Relaxed point defects in Pd8Ge2Te (C2/m)

Each is one defect in a periodic cell, named by the atoms that it adds and removes. Nearby atoms may have rearranged, and its site needn't be the most stable one. Unless it was free, the lattice is the bulk crystal's, which may come from another functional.

One Te vacancy (Ge12Pd48Te5), relaxed in r2SCAN:
65
Lattice="5.2923 -6.0013 5.9015 5.2923 6.0013 5.9015 -14.9255 0 -0.0833" pbc="T T T"
Pd -2.705 0 0.186
Pd -8.484 0 1.238
Pd -5.097 0 1.737
Ge -10.896 0 1.772
Pd -7.076 -1.98 2.658
Pd 0.488 0 2.744
Pd -7.076 1.98 2.658
Pd -2.474 0 3.019
Pd -9.999 -2.039 3.066
Pd -9.999 2.039 3.066
Ge -6.311 -4.002 4.041
Pd -4.483 -1.986 3.97
Ge -6.139 0 3.961
Pd -4.483 1.986 3.97
Ge -6.311 4.002 4.041
Pd 3 -3.997 4.124
Ge 1.368 -1.984 4.058
Pd 3.046 0 4.109
Ge 1.368 1.984 4.058
Pd 3 3.997 4.124
Pd -1.079 -1.964 4.248
Pd -1.079 1.964 4.248
Pd -8.59 0 4.273
Pd -8.744 -4.182 4.6
Pd -8.744 4.182 4.6
Pd -6.95 -1.992 5.509
Pd -6.95 1.992 5.509
Pd 0.536 -3.94 5.63
Pd 0.545 0 5.626
Pd 0.536 3.94 5.63
Te -2.17 -3.85 5.86
Te 5.292 -2.018 5.901
Te -2.17 0 5.86
Te 5.292 2.018 5.901
Te -2.17 3.85 5.86
Pd -4.876 -3.94 6.09
Pd -4.886 0 6.094
Pd -4.876 3.94 6.09
Pd 2.61 -1.992 6.211
Pd 2.61 1.992 6.211
Pd 4.403 -4.182 7.12
Pd 4.403 4.182 7.12
Pd 4.249 0 7.447
Pd -3.262 -1.964 7.472
Pd -3.262 1.964 7.472
Pd -7.341 -3.997 7.596
Pd -7.387 0 7.611
Pd -7.341 3.997 7.596
Ge 1.97 -4.002 7.679
Ge -5.709 -1.984 7.662
Pd 0.142 -1.986 7.75
Ge -5.709 1.984 7.662
Pd 0.142 1.986 7.75
Ge 1.97 4.002 7.679
Ge 1.798 0 7.759
Pd 5.658 -2.039 8.654
Pd -1.867 0 8.7
Pd 5.658 2.039 8.654
Pd -4.829 0 8.975
Pd 2.735 -1.98 9.061
Pd 2.735 1.98 9.061
Ge 6.555 0 9.947
Pd 0.756 0 9.983
Pd 4.143 0 10.482
Pd -1.636 0 11.534
